Relaxed structures: amorphous C42Si42N16 at 2.716 g/cm³

A learned potential made each cell by melting and quenching, and DFT then relaxed it at 0 K.

A cell of the glass, at a fixed density (42 C, 16 N and 42 Si atoms), relaxed in r2SCAN+rVV10:
100
Lattice="10.5271 0 0 0 10.5271 0 0 0 10.5271" pbc="T T T"
Si 5.581 1.54 0.228
C 5.398 5.277 0.216
Si 0.635 5.387 0.223
Si 9.208 8.074 0.229
Si 10.263 2.534 0.268
Si 2.567 0.485 0.368
C 7.996 6.746 0.541
C 0.477 7.336 0.461
C 6.305 10.359 0.549
Si 2.757 3.078 0.642
C 4.437 7.847 0.838
C 1.399 1.817 0.999
Si 8.119 0.333 1.174
N 5.982 2.663 1.534
Si 5 9.415 1.503
Si 5.068 4.096 1.591
Si 5.446 6.555 1.623
C 7.171 7.185 1.583
C 9.922 3.588 1.809
C 8.647 9.117 1.805
N 3.47 10.302 1.789
C 0.028 4.794 1.885
C 3.459 3.774 2.142
C 7.401 8.427 2.251
Si 0.596 7.64 2.376
N 8.043 1.326 2.608
C 9.903 8.998 2.665
Si 1.217 1.825 2.923
C 0.545 5.744 2.909
Si 9.446 2.29 3.023
Si 6.744 2.361 3.019
C 6.178 8.929 3.032
N 2.143 8.102 3.105
Si 2.765 9.747 3.314
C 5.438 5.765 3.384
Si 2.438 3.718 3.592
Si 10.288 10.372 3.687
C 1.542 5.404 3.799
C 1.485 0.311 4.008
C 7.67 3.735 3.989
N 5.567 1.689 4.144
Si 2.626 6.881 4.237
Si 5.716 10.414 4.233
Si 5.767 7.509 4.289
C 4.351 6.273 4.395
C 8.841 3.225 4.464
Si 6.66 5.07 4.647
N 4.086 9.745 4.56
C 9.391 0.507 5.149
N 3.195 3.266 5.162
Si 4.756 2.501 5.478
C 6.903 10.237 5.581
C 6.644 6.639 5.775
N 2.637 7.687 5.79
C 8.264 10.344 5.777
Si 9.463 2.362 5.919
N 5.716 4.099 5.927
Si 0.791 0.539 5.977
N 0.646 2.317 6.051
Si 3.378 9.271 6.091
Si 4.907 5.791 6.2
Si 1.923 3.404 6.351
N 2.185 10.307 6.749
N 4.8 1.408 6.874
C 1.272 5.154 7.098
Si 5.881 10.457 7.117
Si 2.329 6.707 7.177
N 4.636 9.181 7.319
C 8.495 2.816 7.418
Si 6.842 3.797 7.393
C 10.442 5.713 7.36
Si 7.506 6.958 7.445
Si 8.899 9.72 7.452
N 10.415 10.494 7.58
C 10.366 7.127 7.735
C 9.133 7.854 7.673
C 4.045 6.211 7.803
N 2.602 2.971 7.874
Si 1.291 9.712 8.125
Si 9.246 4.443 8.171
C 1.174 7.787 8.163
C 7.579 5.274 8.254
C 7.372 10.454 8.316
Si 4.062 2.221 8.372
Si 4.685 7.87 8.473
C 5.688 3.07 8.559
Si 1.585 4.11 8.699
Si 8.068 1.598 8.916
C 6.435 7.67 8.93
C 6.452 2.324 9.385
C 10.432 4.002 9.531
Si 3.865 5.721 9.738
Si 7.066 9.284 9.66
Si 6.87 5.992 9.813
N 1.886 9.836 9.776
Si 1.814 8.082 9.946
C 3.649 7.567 10.129
C 3.81 1.686 10.159
C 2.384 4.731 10.188
C 9.036 1.268 10.41

A cell of the glass, at a fixed density (42 C, 16 N and 42 Si atoms), relaxed in r2SCAN+rVV10:
100
Lattice="10.5271 0 0 0 10.5271 0 0 0 10.5271" pbc="T T T"
Si 3.539 4.368 0.002
N 4.912 3.202 0.102
C 3.632 0.427 0.322
C 6.721 1.276 0.359
Si 7.942 8.064 0.382
C 0.618 0.391 0.569
Si 6.555 3.108 0.812
Si 0.292 6.562 0.802
Si 9.438 1.204 0.927
C 5.072 8.642 0.999
C 6.446 8.947 0.961
C 9.624 8.054 1.102
C 7.135 6.444 1.202
N 1.737 7.654 1.243
C 10.348 3.971 1.293
N 3.584 5.434 1.28
Si 6.787 0.086 1.8
C 9.756 2.81 1.796
C 0.305 5.114 1.96
Si 3.169 6.797 2.089
Si 3.776 0.056 2.183
C 10.157 8.638 2.221
C 6.998 5.914 2.3
C 4.292 8.505 2.262
C 1.116 8.562 2.353
Si 1.052 10.499 2.361
C 8.384 0.608 2.557
C 5.378 0.339 2.997
C 6.847 3.198 2.951
Si 8.604 2.4 3.129
Si 9.545 10.047 3.346
C 2.413 0.719 3.361
Si 1.044 5.238 3.641
N 2.378 6.47 3.621
Si 6.84 4.931 3.762
Si 5.163 9.109 3.841
Si 5.642 1.95 3.866
Si 1.22 7.723 4.101
N 4.143 2.942 4.177
Si 2.518 2.339 4.412
N 0.067 6.475 4.439
N 5.349 5.445 4.532
N 1.285 3.656 4.582
N 9.055 2.514 4.824
N 7.7 5.955 4.95
C 10.11 9.949 5.101
Si 2.471 10.38 5.105
C 6.588 8.671 5.162
Si 4.557 4.175 5.269
C 0.905 9.264 5.318
C 3.943 9.32 5.345
Si 6.187 6.776 5.444
C 6.28 1.308 5.522
Si 9.334 6.271 5.562
Si 10.415 3.229 5.713
N 2.629 1.418 5.945
Si 8.143 1.513 5.912
Si 5.549 10.101 5.989
C 9.333 0.004 6.203
Si 8.066 8.959 6.432
C 9.622 4.726 6.507
C 9.39 7.621 6.85
C 5.106 6.845 6.884
Si 3.686 8.112 6.891
C 4.636 3.685 7.034
Si 0.652 8.415 6.999
Si 5.979 2.24 7.152
C 2.083 7.385 7.318
Si 3.409 1.999 7.455
C 9.883 0.235 7.681
C 7.738 2.101 7.656
C 8.942 4.845 7.7
Si 0.349 2.032 7.843
C 5.423 10.136 7.844
Si 4.67 5.395 8.021
C 6.985 9.526 7.976
C 4.968 1.093 8.197
C 0.263 9.71 8.248
Si 9.397 6.505 8.413
Si 5.928 7.753 8.352
C 4.508 9.022 8.432
Si 8.163 0.418 8.596
C 2.07 2.209 8.688
Si 8.468 3.385 8.755
Si 2.057 6.629 8.974
N 10.06 2.886 9.123
N 3.309 5.413 9.051
N 5.876 6.101 9.095
N 8.213 7.026 9.531
C 0.392 5.916 9.562
Si 0.689 9.432 9.934
Si 7.191 5.708 10.025
Si 5.023 1.489 10.084
C 2.098 3.167 10.07
Si 0.441 4.025 10.062
Si 3.791 9.142 10.148
N 7.566 4.037 10.15
C 8.089 0.817 10.317
C 2.113 8.204 10.332
Si 2.055 1.358 10.385

A cell of the glass, at a fixed density (42 C, 16 N and 42 Si atoms), relaxed in r2SCAN+rVV10:
100
Lattice="10.5271 0 0 0 10.5271 0 0 0 10.5271" pbc="T T T"
N 6.067 9.654 0.186
C 9.533 5.837 0.724
Si 2.957 7.434 0.674
C 0.691 0.387 0.761
Si 10.162 4.004 0.82
C 6.503 5.155 0.768
Si 2.454 2.907 0.948
Si 7.341 8.766 1.039
Si 5.31 2.704 1.229
Si 0.339 7.006 1.335
N 6.813 1.678 1.391
C 3.392 9.084 1.539
C 5.549 4.521 1.574
N 8.743 3.587 1.767
Si 8.112 5.221 1.753
C 10.053 0.927 1.935
C 1.152 3.738 1.946
N 3.142 6.068 1.885
N 3.799 2.34 2.025
Si 1.772 9.958 1.998
Si 8.382 1.92 2.14
C 0.452 8.557 2.445
Si 1.609 5.513 2.541
Si 4.578 5.637 2.785
C 7.792 9.29 2.825
Si 7.012 7.537 2.928
Si 9.633 9.792 3.017
Si 0.607 2.273 3.099
N 7.916 6.02 3.322
C 1.888 0.858 3.424
Si 4.113 8.988 3.397
Si 3.632 1.492 3.53
C 5.246 7.365 3.559
N 8.108 1.401 3.826
Si 6.907 0.052 3.882
C 4.935 0.12 3.957
Si 1.05 8.037 4.177
C 1.358 6.077 4.359
C 4.317 4.857 4.545
C 10.441 3.153 4.568
C 2.611 8.962 4.754
C 10.349 9.527 4.798
Si 8.037 5.321 4.931
Si 1.437 0.036 5.037
Si 8.9 2.369 5.133
C 4.705 3.642 5.243
N 7.727 3.649 5.187
Si 5.196 6.468 5.229
C 3.895 2.396 5.276
Si 0.429 4.716 5.412
Si 2.796 5.624 5.515
C 7.159 10.082 5.637
Si 4.735 0.675 5.848
C 9.511 9.1 5.907
N 9.494 5.588 6.009
C 6.666 5.848 6.057
Si 6.364 3.929 6.187
C 8.181 9.255 6.234
C 6.486 0.484 6.405
N 1.372 1.158 6.523
C 3.903 6.848 6.488
Si 3.022 8.456 6.519
Si 2.466 2.663 6.621
C 1.86 4.538 6.745
N 9.056 1.669 6.847
C 9.197 6.204 7.154
C 3.915 9.965 7.312
N 1.513 8.072 7.359
Si 10.343 8.487 7.425
Si 7.405 6.814 7.457
C 7.758 8.611 7.521
Si 7.477 1.471 7.607
N 6.546 2.943 7.608
Si 0.011 1.14 7.691
C 3.373 2.684 8.209
C 2.248 5.274 8.211
Si 4.017 6.246 8.333
C 9.993 6.715 8.256
N 10.172 9.956 8.508
Si 5.17 3.088 8.623
Si 1.273 6.806 8.63
C 3.921 10.219 8.669
Si 8.292 9.609 8.895
C 5.032 4.857 9.119
N 7.673 0.715 9.167
C 7.22 6.157 9.185
Si 3.392 1.293 9.382
C 0.484 2.113 9.449
Si 3.091 4.124 9.436
C 4.049 7.417 9.745
N 10.266 3.088 9.831
C 6.305 5.344 9.844
Si 8.871 6.803 9.825
C 5.054 1.935 10.082
Si 4.462 9.092 10.203
C 1.213 7.679 10.344
Si 0.086 9.347 10.267
Si 6.461 0.809 10.431
C 1.568 1.459 10.415
C 8.8 8.651 10.401

A cell of the glass, at a fixed density (42 C, 16 N and 42 Si atoms), relaxed in r2SCAN+rVV10:
100
Lattice="10.5271 0 0 0 10.5271 0 0 0 10.5271" pbc="T T T"
Si 1.093 3.847 0.018
Si 10.358 8.871 0.046
C 7.702 1.76 0.331
Si 8.511 3.513 0.293
C 2.48 10.459 0.33
C 5.603 10.108 0.511
Si 6.318 5.638 0.73
N 0.856 7.586 0.67
C 4.35 2.367 0.845
N 3.61 7.903 0.772
Si 6.946 8.658 0.771
N 4.655 5.265 1.031
Si 5.909 1.459 1.058
C 10.157 3.248 1.125
N 7.253 4.291 1.236
C 8.799 9.249 1.154
Si 3.886 9.579 1.193
C 10.384 1.688 1.449
N 2.078 4.3 1.37
Si 8.78 0.643 1.498
Si 3.748 3.902 1.57
Si 4.418 6.794 1.746
C 6.276 7.189 1.816
Si 0.674 7.377 2.344
Si 0.665 4.239 2.362
Si 7.038 3.565 2.791
N 0.076 5.813 2.805
C 6.14 1.926 2.976
Si 9.16 8.981 3.07
C 3.98 9.807 3.143
N 3.525 6.661 3.228
C 0.411 8.811 3.349
C 8.439 0.211 3.423
Si 0.475 1.592 3.372
N 3.932 3.854 3.361
Si 6.978 6.679 3.422
C 3.266 0.637 3.57
C 5.387 9.464 3.626
Si 4.393 2.22 3.783
N 0.815 3.266 3.757
Si 6.613 0.33 3.887
C 7.649 4.852 3.886
C 1.944 0.543 3.987
C 8.539 7.444 4.012
Si 3.513 8.209 4.035
Si 9.377 5.749 4.065
C 9.335 1.012 4.337
Si 3.729 5.276 4.333
C 5.172 8.371 4.732
Si 1.206 9.569 4.831
C 5.986 7.083 4.984
N 2.346 8.309 5.245
Si 0.998 3.998 5.312
N 2.215 5.34 5.257
C 5.322 5.709 5.424
N 10.1 4.955 5.478
C 9.092 1.172 5.684
Si 7.019 4.731 5.663
Si 7.722 7.511 5.741
C 6.083 0.346 5.759
Si 5.022 1.9 6.134
Si 1.975 6.906 6.162
Si 5.114 9.356 6.311
N 0.597 10.103 6.466
Si 7.708 0.118 6.599
N 1.123 2.724 6.554
C 7.967 6.003 6.737
C 8.392 8.899 6.687
N 0.356 7.208 6.754
Si 10.503 1.325 6.88
Si 9.796 5.812 6.957
Si 4.598 5.499 7.125
Si 10.243 8.781 7.209
Si 6.701 3.082 7.312
C 3.801 1.666 7.546
C 3.348 6.861 7.559
C 3.193 4.5 7.719
Si 2.383 2.852 7.799
C 4.541 8.973 8.089
Si 7.292 5.236 8.282
C 2.684 5.693 8.251
C 3.578 8.026 8.405
Si 8.06 8.837 8.526
C 7.168 10.478 8.452
C 9.791 1.383 8.611
C 4.201 1.107 8.725
C 9.961 5.065 8.7
N 9.781 8.737 8.921
Si 8.049 1.407 9.041
Si 5.428 10.304 9.114
C 8.758 4.46 9.186
C 1.745 6.038 9.202
C 0.598 5.212 9.478
C 1.788 2.491 9.554
C 6.807 6.378 9.631
C 7.126 7.706 9.662
Si 0.432 1.299 10.005
Si 2.363 7.524 10.119
Si 3.224 1.564 10.24
C 1.18 10.217 10.496

A cell of the glass, at a fixed density (42 C, 16 N and 42 Si atoms), relaxed in r2SCAN+rVV10:
100
Lattice="10.5271 0 0 0 10.5271 0 0 0 10.5271" pbc="T T T"
Si 5.868 6.876 0.06
N 3.221 1.434 0.183
Si 2.928 7.77 0.251
C 5.886 0.571 0.368
C 1.359 3.398 0.442
C 8.421 8.586 0.459
Si 3.165 3.139 0.609
Si 10.321 9.189 0.592
Si 7.544 10.322 0.561
Si 1.65 1.087 0.768
C 9.369 1.583 1.062
N 6.974 3.115 1.336
Si 0.911 5.072 1.37
N 5.788 8.022 1.483
C 9.477 5.216 1.561
Si 6.021 1.707 1.858
N 2.965 8.388 1.891
Si 7.412 8.322 2.04
C 9.618 2.089 2.285
Si 8.448 3.607 2.255
C 3.61 3.488 2.424
C 0.047 9.004 2.358
Si 4.55 8.692 2.545
C 7.693 10.134 2.533
C 1.897 0.644 2.703
C 4.616 2.623 2.861
Si 1.745 9.215 2.88
C 1.948 5.321 3.056
Si 3.714 0.624 3.247
C 6.735 0.553 3.216
Si 8.888 5.971 3.196
N 7.608 7.145 3.291
Si 9.376 9.921 3.254
C 3.019 4.479 3.395
N 8.167 4.477 3.741
Si 0.49 1.554 3.76
N 4.914 8.043 4.173
N 10.087 6.428 4.361
Si 1.285 6.571 4.366
Si 6.481 7.325 4.64
Si 4.754 2.832 4.732
C 1.958 8.408 4.657
C 10.038 0.125 4.802
Si 6.076 0.348 4.946
C 3.534 4.32 4.857
C 4.273 1.018 5.038
C 7.301 1.691 5.112
C 0.951 2.604 5.168
Si 7.431 4.545 5.291
N 6.176 5.774 5.379
C 6.538 2.911 5.549
Si 3.703 8.205 5.489
Si 0.701 9.44 5.803
Si 1.88 3.953 5.868
C 7.3 8.454 5.867
Si 8.82 1.051 5.984
Si 4.627 5.341 6.113
N 1.234 5.737 6.144
Si 9.978 6.216 6.083
C 6.937 9.739 6.186
N 8.736 5.006 6.489
Si 3.605 0.434 6.717
N 4.207 9.346 6.698
Si 0.849 1.887 6.892
C 3.801 6.856 6.856
C 10.278 8.067 6.9
C 1.655 0.141 7.058
N 4.763 4.037 7.245
C 7.977 10.41 7.22
Si 8.489 8.581 7.27
C 9.566 2.132 7.4
Si 5.921 2.729 7.382
Si 2.103 6.547 7.609
C 1.852 3.268 7.731
Si 8.846 3.849 7.859
C 4.505 1.451 8.054
C 0.851 7.959 8.053
Si 4.571 8.269 8.055
Si 3.66 3.134 8.276
Si 8.342 1.378 8.633
C 7.252 3.016 8.665
C 7.629 7.796 8.727
Si 1.713 9.658 8.729
C 6.268 7.785 8.96
Si 0.986 4.09 9.246
N 9.735 4.644 9.159
C 2.145 5.583 9.34
C 3.435 9.138 9.403
Si 0.094 7.508 9.701
Si 4.41 0.473 9.831
C 4.278 3.959 9.906
C 3.612 5.322 9.888
C 8.633 7.481 9.861
Si 6.364 3.793 10.285
N 0.931 10.36 10.28
Si 8.702 5.639 10.399
C 8.806 1.072 10.504
N 6.947 5.431 10.459
C 1.452 6.447 10.467
C 4.144 6.412 10.492

A cell of the glass, at a fixed density (42 C, 16 N and 42 Si atoms), relaxed in r2SCAN+rVV10:
100
Lattice="10.5271 0 0 0 10.5271 0 0 0 10.5271" pbc="T T T"
N 3.401 7.09 0.037
C 8.732 2.08 0.067
Si 4.632 5.843 0.145
Si 2.405 3.864 0.183
Si 7.584 7.019 0.341
Si 0.144 1.579 0.401
Si 1.775 6.967 0.493
C 3.354 2.347 0.714
C 8.323 5.272 0.767
Si 7.848 9.504 1.048
C 6.407 0.26 1.12
Si 7.348 1.857 1.349
N 1.01 8.366 1.254
C 1.881 5.212 1.48
C 7.132 7.963 1.929
C 7.853 4.776 1.959
C 4.894 5.859 1.967
C 0.591 1.938 2.207
C 0.657 4.709 2.236
Si 3.078 1.778 2.422
C 0.139 3.398 2.352
C 9.322 9.877 2.351
Si 4.871 10.445 2.507
C 4.144 8.807 2.648
Si 5.427 7.54 2.677
Si 0.234 8.694 2.742
Si 3.325 5.252 2.819
Si 6.246 5.098 2.938
N 8.166 2.047 3
Si 8.954 3.693 3.017
Si 9.771 0.963 3.194
C 5.504 3.412 3.151
N 9.765 7.348 3.189
Si 8.398 8.42 3.224
C 3.968 3.387 3.394
Si 10.446 5.83 3.643
C 5.779 0.579 3.955
Si 6.587 2.223 3.969
Si 2.896 8.413 3.969
N 1.174 9.039 4.173
C 2.82 6.401 4.293
C 5.883 6.663 4.424
C 9.223 4.673 4.478
C 1.474 5.743 4.629
C 7.857 9.106 4.787
C 10.004 1.069 5.047
C 5.24 0.443 5.195
Si 3.715 3.046 5.314
Si 4.329 6.216 5.531
Si 6.886 7.833 5.482
C 3.704 9.03 5.497
N 1.997 2.796 5.698
C 5.137 1.792 5.755
C 6.525 2.46 5.847
Si 8.546 10.473 5.808
C 9.61 4.241 5.877
Si 1.104 4.476 5.869
C 4.754 9.834 5.881
Si 0.571 9.226 5.995
Si 1.116 1.367 6.099
Si 9.288 2.412 6.213
C 4.316 4.478 6.329
C 7.614 1.56 6.556
N 1.763 10.398 6.597
N 1.324 7.938 6.892
Si 5.989 3.925 6.969
Si 2.735 8.923 7.032
C 9.502 9.737 7.237
Si 8.768 5.213 7.349
N 7.024 5.296 7.313
C 6.874 8.111 7.32
N 0.061 1.987 7.488
C 4.278 6.815 7.452
Si 5.514 9.38 7.537
N 9.433 6.798 7.622
C 1.472 5.015 7.66
Si 3.389 5.153 7.871
Si 6.092 6.62 8.047
Si 0.646 6.763 7.958
C 4.091 8.285 8.097
Si 8.59 8.294 8.076
Si 6.975 1.472 8.333
Si 0.439 3.591 8.406
Si 9.863 0.577 8.512
C 5.796 2.917 8.525
N 5.963 0.086 8.647
N 9.351 4.217 8.624
N 8.46 1.399 9.266
C 4.737 3.055 9.405
C 3.896 4.367 9.564
N 0.817 7.365 9.577
N 0.236 0.053 9.93
C 5.969 6.9 9.886
Si 4.462 8.282 9.915
C 0.755 3.179 10.119
C 8.654 8.472 10.08
Si 5.194 0.184 10.216
C 4.323 1.967 10.348
Si 9.383 3.94 10.337
Si 0.021 8.78 10.361
